Relaxed point defects in GaInO3 (Pnma)

Each is one defect in a periodic cell, named by the atoms that it adds and removes. Nearby atoms may have rearranged, and its site needn't be the most stable one. Unless it was free, the lattice is the bulk crystal's, which may come from another functional.

One interstitial O atom (Ga24In24O73, charge -1, atomic moments summing to 0.9 μB), loosely relaxed in r2SCAN:
121
Lattice="6.022 -9.6817 0 6.022 9.6817 0 0 0 12.6678" pbc="T T T"
O 8.41 -5.638 0.961
O 2.349 -2.415 1.01
O 8.465 -2.405 0.998
O 8.41 0.815 1.008
O 2.353 0.854 1.012
O 8.404 4.033 1.024
O 5.221 -5.701 1.117
O 5.218 0.807 1.128
O 11.252 0.812 1.124
O 5.245 4.032 1.134
O 5.251 7.275 1.129
In 3.906 -4.052 1.207
In 9.913 -0.801 1.227
In 3.894 2.433 1.236
In 3.913 5.656 1.201
In 3.789 -0.745 1.272
In 9.882 2.409 1.258
O 4.987 -2.348 1.708
Ga 6.806 -2.486 1.878
Ga 6.832 -5.647 1.977
Ga 0.786 0.821 2.032
Ga 6.826 0.785 2
Ga 6.837 4.034 2.032
Ga 6.827 7.26 2.038
O 6.905 -4.054 2.934
O 6.925 -0.842 2.896
O 6.878 -7.246 2.965
O 0.841 -0.794 2.977
O 6.869 2.407 2.96
O 6.856 5.643 2.985
O 3.798 -4.097 3.395
O 9.894 -0.801 3.386
O 3.764 -0.735 3.439
O 3.845 2.439 3.392
O 9.881 2.407 3.419
O 3.861 5.653 3.359
Ga 3.85 -2.427 4.24
Ga 9.854 -2.42 4.315
Ga 3.82 4.056 4.326
Ga 3.817 -5.668 4.378
Ga 9.843 0.791 4.361
Ga 3.797 0.851 4.386
In 6.898 -0.826 5.046
In 6.88 -7.236 5.119
In 6.914 -4.027 5.113
In 0.917 -0.807 5.134
In 6.892 2.414 5.115
In 6.933 5.651 5.141
O 8.255 -5.637 5.235
O 2.258 -2.423 5.192
O 8.267 -2.421 5.221
O 8.238 0.792 5.232
O 5.409 -2.431 5.286
O 2.21 0.848 5.288
O 5.416 0.803 5.307
O 11.436 0.807 5.328
O 8.243 4.009 5.273
O 5.398 4.05 5.322
O 5.41 7.258 5.319
O 5.406 -5.629 5.361
O 0.63 -0.818 7.35
O 6.65 -0.812 7.31
O 3.823 2.373 7.347
O 6.638 2.433 7.34
O 6.641 -7.256 7.354
O 3.786 -4.026 7.448
O 6.648 -4.02 7.405
O 3.802 -0.815 7.431
O 9.836 -0.761 7.382
O 9.838 2.447 7.439
O 6.634 5.656 7.357
In 5.177 0.786 7.546
In 5.095 4.042 7.543
O 3.757 5.659 7.507
In 5.103 7.264 7.54
In 5.158 -5.621 7.636
In 5.147 -2.423 7.574
In 11.187 0.826 7.562
Ga 2.214 -0.834 8.339
Ga 8.244 -0.761 8.285
Ga 2.243 2.361 8.264
Ga 8.231 2.45 8.31
Ga 8.218 5.652 8.354
Ga 8.185 -4.022 8.491
O 8.336 -5.753 9.216
O 2.171 -2.424 9.311
O 8.288 -2.314 9.271
O 2.188 0.784 9.271
O 8.195 0.838 9.254
O 8.179 4.037 9.286
O 5.149 -2.38 9.74
O 5.175 0.811 9.7
O 11.207 0.832 9.719
O 5.199 4.033 9.698
O 5.205 7.28 9.693
O 5.121 -5.601 9.788
Ga 11.233 -0.795 10.648
Ga 5.247 2.42 10.642
Ga 5.225 5.662 10.634
Ga 5.223 -7.227 10.68
Ga 5.218 -0.786 10.69
O 7.13 -4.107 10.759
Ga 5.278 -3.947 10.803
In 8.264 -5.7 11.382
In 2.133 0.807 11.428
In 8.19 0.826 11.416
In 8.165 4.041 11.442
In 2.117 -2.42 11.467
In 8.126 -2.4 11.453
O 0.784 -0.794 11.543
O 6.8 5.643 11.547
O 6.833 -7.248 11.551
O 6.823 -0.74 11.562
O 6.825 2.427 11.552
O 3.589 -4.035 11.668
O 3.637 -0.801 11.7
O 9.664 -0.798 11.653
O 3.679 2.382 11.66
O 9.661 2.42 11.672
O 3.679 5.654 11.665
O 6.077 -3.275 12.596

One interstitial Ga atom (Ga25In24O72, charge +3), loosely relaxed in r2SCAN:
121
Lattice="6.022 -9.6817 0 6.022 9.6817 0 0 0 12.6678" pbc="T T T"
O 5.154 -2.422 0.94
O 8.449 -5.653 0.983
O 2.37 -2.423 0.987
O 2.412 0.827 0.998
O 8.451 0.807 0.983
O 11.353 0.878 1.019
O 5.33 3.96 1.02
O 8.433 4.01 0.998
O 5.266 7.259 0.996
O 5.269 -5.587 1.139
In 10.054 -0.728 1.094
O 5.271 0.741 1.142
In 4.03 5.566 1.096
In 3.833 -4.045 1.203
In 3.833 -0.8 1.203
In 3.948 2.391 1.186
In 9.969 2.446 1.186
O 8.495 -2.423 1.288
Ga 6.668 -2.424 1.854
Ga 6.883 -5.623 1.99
Ga 0.847 0.844 2.007
Ga 6.886 0.775 1.992
Ga 6.869 3.993 2.007
Ga 6.812 7.259 1.974
O 6.957 -3.94 2.942
O 6.967 -0.911 2.944
O 0.823 -0.801 2.917
O 6.843 5.638 2.917
O 6.882 -7.228 2.956
O 6.882 2.382 2.955
O 9.87 -0.806 3.242
O 3.841 5.648 3.242
Ga 8.956 -2.418 3.27
O 3.849 2.441 3.337
O 9.871 2.398 3.336
O 3.877 -4.031 3.368
O 3.879 -0.812 3.368
Ga 3.792 -5.674 4.286
Ga 3.77 -2.421 4.32
Ga 3.792 0.832 4.286
Ga 9.808 0.775 4.256
Ga 3.785 4.066 4.255
O 8.245 -2.421 5.045
In 6.908 -7.259 5.098
In 6.746 -4.083 5.085
In 0.851 -0.8 5.06
In 6.746 -0.761 5.086
In 6.907 2.416 5.097
In 6.873 5.639 5.06
O 8.222 -5.579 5.179
O 2.183 -2.422 5.225
O 8.222 0.736 5.178
O 2.207 0.804 5.188
O 8.228 4.034 5.187
O 5.357 -5.696 5.31
O 5.382 -2.422 5.3
O 11.381 0.767 5.285
O 5.358 0.853 5.309
O 5.358 4.072 5.284
O 5.453 7.261 5.571
Ga 9.721 -2.419 6.126
O 6.64 -7.253 7.32
O 6.674 -4.019 7.301
O 6.674 -0.824 7.301
O 6.64 2.411 7.319
O 3.777 5.829 7.349
O 3.849 -4.036 7.416
O 9.8 -0.989 7.352
O 3.85 -0.807 7.416
O 0.711 -0.66 7.356
O 9.803 2.389 7.405
O 3.781 2.45 7.405
O 6.732 5.499 7.356
In 11.145 0.801 7.489
In 5.122 4.039 7.488
In 5.144 -5.675 7.55
In 5.176 -2.422 7.58
In 5.144 0.833 7.55
In 5.776 7.26 7.886
Ga 2.307 -0.728 8.349
Ga 2.195 2.442 8.319
Ga 8.217 2.398 8.318
Ga 8.328 5.567 8.349
Ga 8.207 -4.038 8.358
Ga 8.207 -0.805 8.359
O 2.015 -2.421 9.172
O 8.233 -5.626 9.274
O 8.178 -2.421 9.272
O 8.233 0.784 9.273
O 2.224 0.855 9.297
O 8.245 3.984 9.297
O 11.17 0.785 9.642
O 5.148 4.054 9.641
O 5.21 -5.632 9.693
O 5.163 -2.422 9.721
O 5.21 0.789 9.692
O 5.106 7.26 9.799
Ga 5.199 -7.268 10.607
Ga 5.199 2.425 10.606
Ga 5.22 -4.035 10.682
Ga 5.22 -0.808 10.682
Ga 11.233 -0.762 10.683
Ga 5.21 5.601 10.683
In 8.125 -5.663 11.446
In 2.12 -2.422 11.415
In 8.167 -2.421 11.396
In 2.136 0.824 11.442
In 8.125 0.819 11.446
In 8.157 4.014 11.441
O 6.792 -7.267 11.5
O 0.793 -0.795 11.525
O 6.791 2.424 11.5
O 6.814 5.634 11.526
O 3.607 -4.038 11.614
O 6.82 -4.01 11.585
O 3.607 -0.805 11.615
O 6.82 -0.832 11.584
O 9.63 -0.818 11.632
O 3.641 2.433 11.629
O 9.663 2.405 11.629
O 3.608 5.656 11.633

One interstitial Ga atom (Ga25In24O72, charge +1), loosely relaxed in r2SCAN:
121
Lattice="6.022 -9.6817 0 6.022 9.6817 0 0 0 12.6678" pbc="T T T"
In 10.978 -0.808 0.382
O 8.377 -5.63 1.027
O 2.375 -2.42 1.029
O 2.377 0.801 1.029
O 8.377 4.011 1.026
O 5.479 -8.62 1.101
O 5.216 -5.64 1.137
O 8.287 -2.503 1.053
O 5.151 -2.426 1.087
O 5.149 0.807 1.085
O 8.287 0.884 1.05
O 5.216 4.022 1.136
O 5.476 7.003 1.1
In 3.836 -4.066 1.224
In 3.828 -0.81 1.226
In 3.837 2.447 1.225
In 9.904 2.405 1.231
In 3.882 5.657 1.233
Ga 8.913 -0.809 1.832
Ga 6.801 -5.656 2.035
Ga 6.679 -2.54 2.008
Ga 6.679 0.922 2.003
Ga 6.801 4.038 2.035
Ga 0.914 0.877 2.171
Ga 6.933 7.187 2.171
O 7.084 -0.808 2.81
O 6.818 -4.066 3.022
O 0.86 -0.808 2.993
O 6.818 2.447 3.019
O 6.938 -7.197 3.068
O 6.936 5.58 3.068
O 3.866 -4.031 3.383
O 3.942 -0.811 3.379
O 3.867 2.411 3.385
O 9.885 2.419 3.384
O 3.864 5.639 3.386
O 9.848 -0.813 3.489
Ga 3.844 -5.643 4.335
Ga 3.85 -2.424 4.34
Ga 3.851 0.801 4.339
Ga 3.845 4.022 4.34
Ga 9.857 -2.473 4.383
Ga 9.858 0.848 4.381
In 6.924 -0.81 5.14
In 6.967 -7.231 5.196
In 6.916 -4.044 5.167
O 2.251 -2.42 5.213
In 0.916 -0.81 5.157
O 2.25 0.8 5.211
O 8.254 0.803 5.249
In 6.916 2.423 5.165
In 6.968 5.611 5.196
O 5.412 -5.647 5.348
O 8.301 -5.622 5.28
O 5.431 -2.404 5.325
O 8.253 -2.424 5.25
O 5.431 0.783 5.324
O 11.459 0.815 5.316
O 8.301 4.001 5.278
O 5.438 7.246 5.318
O 5.414 4.026 5.35
O 6.643 -7.242 7.368
O 6.614 -4.036 7.37
O 0.615 -0.81 7.357
O 6.637 -0.81 7.361
O 6.614 2.415 7.369
O 9.781 2.436 7.413
O 3.759 5.625 7.416
O 6.644 5.622 7.368
O 3.765 -4.006 7.47
O 3.785 -0.81 7.45
O 9.843 -0.81 7.543
In 11.148 0.844 7.475
O 3.766 2.387 7.471
In 5.126 7.217 7.476
In 5.099 -5.633 7.562
In 5.136 -2.416 7.585
In 5.136 0.796 7.584
In 5.101 4.014 7.564
Ga 8.205 -4.052 8.345
Ga 8.206 2.429 8.343
Ga 2.201 -0.81 8.352
Ga 8.206 -0.811 8.368
Ga 2.184 2.408 8.392
Ga 8.207 5.653 8.392
O 8.175 -5.649 9.316
O 2.134 -2.402 9.333
O 8.147 -2.441 9.283
O 2.133 0.782 9.333
O 8.147 0.819 9.281
O 8.175 4.027 9.314
O 11.235 0.898 9.594
O 5.215 7.165 9.595
O 5.137 -5.624 9.712
O 5.139 -2.411 9.744
O 5.139 0.792 9.744
O 5.136 4.007 9.713
Ga 11.155 -0.809 10.228
Ga 5.179 -7.232 10.644
Ga 5.179 5.615 10.647
Ga 5.168 -4.026 10.683
Ga 5.152 -0.809 10.698
Ga 5.167 2.409 10.683
O 9.613 -0.809 11.298
In 8.098 -2.42 11.426
In 8.098 0.801 11.424
O 6.775 -7.248 11.525
In 8.118 -5.631 11.463
In 2.058 -2.433 11.474
O 0.53 -0.81 11.55
In 2.058 0.814 11.474
In 8.118 4.012 11.462
O 6.776 5.629 11.526
O 6.761 -4.03 11.583
O 6.749 -0.81 11.613
O 6.761 2.411 11.582
O 3.582 -4.044 11.671
O 3.519 -0.81 11.653
O 3.582 2.425 11.672
O 9.635 2.377 11.668
O 3.613 5.686 11.67

One interstitial Ga atom (Ga25In24O72, charge +2, atomic moments summing to 0.7 μB), loosely relaxed in r2SCAN:
121
Lattice="6.022 -9.6817 0 6.022 9.6817 0 0 0 12.6678" pbc="T T T"
In 11.177 -0.809 0.086
O 8.363 -5.619 1.031
O 2.294 -2.414 0.994
O 2.295 0.795 0.993
O 8.364 4.001 1.031
O 5.193 -5.644 1.132
O 5.119 -2.413 1.061
O 8.349 -2.375 1.081
O 5.119 0.795 1.061
O 8.349 0.757 1.08
O 5.194 4.027 1.134
In 3.801 -4.055 1.214
In 3.76 -0.809 1.219
In 3.802 2.437 1.214
In 9.883 2.42 1.241
In 3.86 5.643 1.241
O 11.26 0.825 1.286
O 5.238 7.237 1.284
Ga 6.782 -5.645 2.025
Ga 6.647 -2.523 1.978
Ga 8.822 -0.809 1.987
Ga 6.648 0.908 1.977
Ga 6.784 4.031 2.027
Ga 0.851 0.844 2.165
Ga 6.871 7.221 2.165
O 7.02 -0.808 2.842
O 6.874 -7.217 3.023
O 6.839 -4.038 2.987
O 0.904 -0.809 3.032
O 6.84 2.423 2.987
O 6.874 5.602 3.026
O 3.86 -4.022 3.365
O 3.941 -0.812 3.369
O 9.899 -0.811 3.445
O 3.861 2.4 3.365
O 9.885 2.424 3.38
O 3.863 5.638 3.38
Ga 3.865 -5.631 4.326
Ga 3.859 -2.422 4.335
Ga 3.859 0.799 4.335
Ga 3.867 4.009 4.324
Ga 9.882 -2.488 4.38
Ga 9.883 0.867 4.378
In 6.979 -7.223 5.158
O 8.306 -5.616 5.233
In 6.94 -4.03 5.154
O 2.267 -2.438 5.228
In 0.959 -0.81 5.178
In 6.912 -0.81 5.151
O 2.267 0.817 5.227
In 6.941 2.409 5.155
O 8.306 3.996 5.235
In 6.977 5.603 5.16
O 5.435 -5.64 5.327
O 5.446 -2.411 5.319
O 8.289 -2.392 5.26
O 5.446 0.79 5.319
O 8.291 0.772 5.259
O 11.465 0.793 5.328
O 5.435 4.019 5.328
O 5.441 7.269 5.33
O 6.677 -7.21 7.339
O 6.677 5.589 7.341
O 3.793 -4.024 7.445
O 6.642 -4.029 7.362
O 0.627 -0.81 7.369
O 3.817 -0.81 7.433
O 6.665 -0.811 7.364
O 3.794 2.403 7.445
O 6.643 2.408 7.364
O 9.798 2.435 7.401
O 3.776 5.626 7.402
In 11.215 0.89 7.48
In 5.193 7.171 7.482
In 5.132 -5.631 7.562
In 5.149 -2.426 7.587
In 5.149 0.806 7.588
In 5.132 4.01 7.563
O 9.999 -0.81 8.017
Ga 8.229 -4.054 8.344
Ga 2.231 -0.81 8.337
Ga 8.231 2.43 8.346
Ga 8.172 -0.812 8.429
Ga 2.217 2.431 8.364
Ga 8.24 5.629 8.366
O 8.187 -5.646 9.327
O 8.141 -2.454 9.312
O 2.171 -2.423 9.283
O 2.171 0.803 9.283
O 8.141 0.831 9.313
O 8.188 4.024 9.328
O 11.261 0.971 9.609
O 5.239 7.093 9.611
O 5.16 -5.612 9.727
O 5.159 -2.412 9.749
O 5.16 3.992 9.728
O 5.159 0.791 9.75
Ga 10.925 -0.809 9.928
Ga 5.175 -7.206 10.681
Ga 5.168 -4.019 10.698
Ga 5.155 -0.811 10.704
Ga 5.168 2.4 10.698
Ga 5.174 5.587 10.681
O 0.59 -0.809 11.302
O 9.625 -0.81 11.338
In 2.065 -2.434 11.405
In 8.077 -2.435 11.44
In 2.066 0.815 11.405
In 8.077 0.814 11.44
In 8.089 -5.642 11.471
In 8.09 4.023 11.472
O 6.744 -7.268 11.623
O 6.743 -4.031 11.648
O 3.522 -0.81 11.643
O 6.76 -0.811 11.619
O 6.744 2.411 11.649
O 6.744 5.648 11.623
O 3.567 -4.045 11.667
O 3.567 2.426 11.668
O 9.62 2.367 11.703
O 3.598 5.695 11.703

One interstitial In atom (Ga24In25O72, charge +3), loosely relaxed in r2SCAN:
121
Lattice="6.022 -9.6817 0 6.022 9.6817 0 0 0 12.6678" pbc="T T T"
O 5.134 -2.422 0.92
O 8.457 -5.668 0.979
O 2.362 -2.422 0.981
In 10.069 -0.693 1.044
O 2.415 0.828 0.999
O 8.457 0.825 0.979
O 11.383 0.907 0.981
O 5.362 3.931 0.981
O 8.437 4.011 0.999
In 4.047 5.531 1.044
O 8.459 -2.421 1.086
O 5.235 7.26 1.05
O 5.285 -5.563 1.154
In 3.822 -4.042 1.217
In 3.823 -0.802 1.216
O 5.285 0.72 1.153
In 3.966 2.375 1.179
In 9.988 2.463 1.18
Ga 6.681 -2.421 1.764
Ga 6.903 -5.612 2.003
Ga 6.902 0.769 2.003
Ga 0.85 0.855 2.012
Ga 6.872 3.983 2.012
Ga 6.814 7.26 1.979
O 7.008 -3.901 2.931
O 7.006 -0.941 2.93
O 0.856 -0.795 2.91
O 6.878 5.633 2.91
O 6.874 -7.219 2.966
O 6.875 2.376 2.965
O 9.972 -0.657 3.185
O 3.951 5.495 3.185
In 8.963 -2.422 3.284
O 3.843 2.385 3.328
O 9.865 2.454 3.328
O 3.914 -4.012 3.378
O 3.913 -0.832 3.378
Ga 3.788 -5.642 4.295
Ga 3.758 -2.422 4.347
Ga 3.788 0.798 4.294
Ga 9.819 0.846 4.253
Ga 3.797 3.992 4.253
In 0.816 -0.795 5.049
In 6.838 5.634 5.049
In 6.918 -7.259 5.112
In 6.731 -4.085 5.102
In 6.732 -0.758 5.102
In 6.918 2.415 5.112
O 8.223 -5.576 5.16
O 2.148 -2.422 5.21
O 8.195 -2.422 5.228
O 8.223 0.732 5.16
O 2.199 0.79 5.185
O 8.22 4.048 5.186
O 5.355 -5.694 5.319
O 5.373 -2.421 5.323
O 11.379 0.8 5.298
O 5.355 0.85 5.319
O 5.358 4.038 5.298
O 5.404 7.26 5.542
Ga 9.716 -2.422 6.211
O 6.641 -7.25 7.328
O 6.666 -4.036 7.32
O 6.666 -0.807 7.32
O 0.707 -0.655 7.333
O 6.641 2.407 7.328
O 6.729 5.494 7.333
O 3.852 -4.029 7.407
O 9.817 -0.982 7.406
O 3.852 -0.815 7.408
O 3.77 2.443 7.404
O 9.792 2.396 7.403
O 3.794 5.82 7.406
In 11.137 0.809 7.488
In 5.115 4.029 7.488
In 5.138 -5.676 7.56
In 5.191 -2.422 7.598
In 5.138 0.833 7.56
In 5.811 7.261 7.904
Ga 2.305 -0.725 8.326
Ga 2.191 2.437 8.332
Ga 8.213 2.401 8.332
Ga 8.327 5.564 8.325
Ga 8.198 -4.041 8.378
Ga 8.198 -0.803 8.378
O 1.963 -2.422 9.143
O 8.238 -5.633 9.286
O 8.125 -2.422 9.286
O 2.223 0.843 9.296
O 8.238 0.789 9.286
O 8.245 3.995 9.295
O 11.185 0.797 9.633
O 5.163 4.041 9.633
O 5.21 -5.628 9.697
O 5.115 -2.422 9.732
O 5.209 0.785 9.697
O 5.072 7.26 9.795
Ga 5.193 -7.264 10.608
Ga 5.193 2.421 10.608
Ga 5.212 -4.034 10.69
Ga 5.212 -0.81 10.69
Ga 11.234 -0.756 10.657
Ga 5.213 5.594 10.656
In 2.126 -2.422 11.405
In 8.172 -2.422 11.421
In 2.123 0.817 11.446
In 8.113 0.824 11.45
In 8.146 4.021 11.445
O 6.787 -7.271 11.498
In 8.113 -5.667 11.45
O 0.783 -0.808 11.52
O 6.787 2.428 11.498
O 6.806 5.646 11.519
O 3.598 -4.04 11.623
O 6.812 -4.013 11.585
O 3.597 -0.804 11.623
O 6.812 -0.831 11.586
O 9.636 -0.795 11.603
O 3.637 2.425 11.629
O 9.659 2.413 11.629
O 3.614 5.633 11.603

One interstitial In atom (Ga24In25O72, charge +1), loosely relaxed in r2SCAN:
121
Lattice="6.022 -9.6817 0 6.022 9.6817 0 0 0 12.6678" pbc="T T T"
O 8.351 -5.65 1.035
O 8.295 -2.484 1.008
O 2.263 -2.406 0.986
O 2.266 0.789 0.983
O 8.297 0.862 1.008
O 8.351 4.03 1.036
O 5.178 -5.651 1.147
O 5.123 -2.409 1.107
O 5.124 0.789 1.107
O 5.179 4.031 1.149
In 3.803 -4.039 1.227
In 3.759 -0.81 1.225
In 3.805 2.42 1.229
In 9.847 2.436 1.25
O 11.144 0.708 1.312
In 3.823 5.624 1.254
O 5.119 7.351 1.326
In 9.282 -0.811 1.825
Ga 6.773 -5.635 2.032
Ga 6.685 -2.476 2.001
Ga 6.687 0.854 2.001
Ga 6.774 4.016 2.036
Ga 0.803 0.834 2.146
Ga 6.827 7.232 2.157
O 7.043 -0.811 2.887
O 6.83 -7.229 3.01
O 6.826 -4.03 2.995
O 0.879 -0.806 3.039
O 6.827 2.409 2.995
O 6.833 5.609 3.014
O 3.828 -4.027 3.378
O 3.902 -0.811 3.376
O 3.827 2.406 3.38
O 9.859 2.401 3.41
O 3.838 5.655 3.414
O 9.951 -0.812 3.72
Ga 3.848 -5.638 4.33
Ga 3.841 -2.42 4.338
Ga 3.841 0.797 4.338
Ga 3.85 4.014 4.337
Ga 9.856 -2.516 4.499
Ga 9.854 0.892 4.498
In 6.974 -7.225 5.148
In 6.915 -0.81 5.121
O 8.289 -5.616 5.245
In 6.915 -4.031 5.152
O 2.256 -2.431 5.244
In 0.934 -0.809 5.184
O 2.256 0.812 5.245
In 6.916 2.409 5.154
O 8.29 3.994 5.243
In 6.975 5.604 5.152
O 5.424 -5.643 5.319
O 5.429 -2.407 5.315
O 5.428 0.786 5.316
O 5.427 4.021 5.323
O 8.261 -2.415 5.369
O 8.262 0.793 5.372
O 11.481 0.832 5.377
O 5.46 7.23 5.378
O 6.685 -7.188 7.341
O 6.686 5.571 7.344
O 3.797 -4.033 7.404
O 6.634 -4.029 7.366
O 0.624 -0.809 7.385
O 3.807 -0.809 7.427
O 6.642 -0.809 7.356
O 3.798 2.416 7.404
O 6.636 2.409 7.37
O 9.801 2.435 7.392
O 3.782 5.627 7.39
In 11.241 0.906 7.505
In 5.22 7.159 7.506
In 5.136 -5.631 7.551
In 5.137 -2.423 7.568
In 5.137 0.805 7.569
In 5.139 4.012 7.555
O 9.987 -0.809 7.989
Ga 8.232 -4.043 8.328
Ga 2.228 -0.807 8.345
Ga 8.232 2.423 8.336
Ga 2.235 2.458 8.337
Ga 8.257 5.609 8.341
Ga 8.151 -0.81 8.403
O 2.202 -2.446 9.248
O 2.202 0.831 9.247
O 8.205 -5.635 9.318
O 8.149 -2.447 9.303
O 8.149 0.825 9.307
O 8.204 4.018 9.321
O 11.235 0.973 9.618
O 5.214 7.092 9.619
O 5.164 -5.612 9.71
O 5.155 -2.41 9.731
O 5.156 0.794 9.733
O 5.165 3.994 9.712
Ga 10.826 -0.808 9.866
Ga 5.177 -7.197 10.682
Ga 5.174 -4.019 10.675
Ga 5.179 -0.808 10.692
Ga 5.175 2.402 10.679
Ga 5.177 5.579 10.682
O 0.734 -0.808 11.113
In 2.131 -2.447 11.367
In 8.087 -2.445 11.441
O 9.646 -0.81 11.359
In 2.129 0.83 11.367
In 8.087 0.826 11.443
In 8.092 -5.644 11.467
In 8.09 4.028 11.47
O 6.754 -7.286 11.614
O 6.743 -4.043 11.615
O 6.776 -0.81 11.597
O 6.744 2.424 11.619
O 6.753 5.672 11.618
O 3.587 -4.048 11.668
O 3.568 -0.808 11.651
O 3.587 2.431 11.668
O 9.627 2.402 11.694
O 3.606 5.663 11.696
In 11.409 -0.82 12.579

One interstitial In atom (Ga24In25O72, charge +2, atomic moments summing to 0.7 μB), loosely relaxed in r2SCAN:
121
Lattice="6.022 -9.6817 0 6.022 9.6817 0 0 0 12.6678" pbc="T T T"
O 8.351 -5.648 1.034
O 8.304 -2.474 1.011
O 2.249 -2.399 0.981
O 2.251 0.782 0.98
O 8.305 0.854 1.01
O 8.35 4.028 1.036
O 5.174 -5.657 1.146
O 5.119 -2.409 1.1
O 5.12 0.789 1.099
O 5.175 4.038 1.147
In 3.801 -4.041 1.225
In 3.752 -0.81 1.225
In 3.802 2.422 1.225
In 9.847 2.432 1.247
In 3.824 5.628 1.249
O 11.137 0.681 1.313
O 5.114 7.377 1.322
In 9.266 -0.81 1.848
Ga 6.771 -5.636 2.028
Ga 6.68 -2.476 1.995
Ga 6.681 0.855 1.993
Ga 6.771 4.017 2.032
Ga 0.802 0.833 2.157
Ga 6.826 7.233 2.164
O 7.05 -0.81 2.875
O 6.819 -7.231 3.006
O 6.826 -4.029 2.985
O 0.876 -0.807 3.038
O 6.825 2.408 2.986
O 6.821 5.612 3.009
O 3.824 -4.027 3.371
O 3.905 -0.811 3.371
O 3.823 2.406 3.371
O 9.862 2.392 3.401
O 3.841 5.666 3.402
O 9.963 -0.811 3.723
Ga 3.849 -5.64 4.32
Ga 3.84 -2.42 4.335
Ga 3.84 0.798 4.333
Ga 3.852 4.018 4.322
Ga 9.856 -2.517 4.504
Ga 9.855 0.894 4.505
In 6.975 -7.223 5.149
In 6.911 -4.031 5.148
In 6.909 -0.81 5.12
O 8.289 -5.611 5.226
O 2.25 -2.431 5.231
In 0.929 -0.809 5.186
O 2.251 0.811 5.232
In 6.912 2.409 5.15
O 8.289 3.99 5.227
In 6.976 5.602 5.152
O 5.423 -5.645 5.315
O 5.427 -2.408 5.311
O 5.427 0.788 5.312
O 5.425 4.023 5.316
O 8.257 -2.414 5.36
O 8.257 0.792 5.364
O 11.481 0.834 5.381
O 5.46 7.228 5.38
O 6.687 -7.186 7.344
O 6.688 5.569 7.345
O 3.797 -4.033 7.409
O 6.635 -4.028 7.366
O 0.622 -0.809 7.387
O 3.808 -0.808 7.424
O 6.639 -0.81 7.354
O 3.798 2.416 7.409
O 6.637 2.408 7.37
O 9.804 2.432 7.399
O 3.784 5.63 7.397
In 11.246 0.906 7.511
In 5.224 7.158 7.511
In 5.136 -5.631 7.553
In 5.136 -2.424 7.571
In 5.136 0.806 7.571
In 5.138 4.012 7.555
O 9.986 -0.81 7.995
Ga 8.232 -4.042 8.331
Ga 2.229 -0.807 8.34
Ga 8.232 2.422 8.338
Ga 2.235 2.459 8.342
Ga 8.257 5.607 8.345
Ga 8.146 -0.811 8.4
O 2.201 -2.443 9.248
O 2.2 0.828 9.248
O 8.208 -5.633 9.324
O 8.154 -2.443 9.308
O 8.155 0.821 9.311
O 8.206 4.016 9.326
O 11.236 0.962 9.629
O 5.215 7.101 9.629
O 5.169 -5.615 9.715
O 5.159 -2.412 9.738
O 5.16 0.794 9.738
O 5.17 3.996 9.716
Ga 10.801 -0.809 9.861
Ga 5.18 -7.199 10.683
Ga 5.18 -4.022 10.68
Ga 5.185 -0.809 10.695
Ga 5.181 2.404 10.681
Ga 5.18 5.58 10.683
O 0.743 -0.809 11.128
In 2.14 -2.449 11.364
In 8.088 -2.447 11.441
O 9.663 -0.811 11.389
In 2.138 0.832 11.365
In 8.088 0.828 11.443
In 8.09 -5.648 11.469
In 8.089 4.031 11.472
O 6.754 -7.293 11.619
O 6.747 -4.044 11.625
O 6.785 -0.81 11.6
O 6.747 2.425 11.627
O 6.753 5.678 11.622
O 3.59 -4.052 11.671
O 3.57 -0.809 11.65
O 3.59 2.434 11.67
O 9.63 2.394 11.7
O 3.609 5.67 11.701
In 11.428 -0.818 12.578
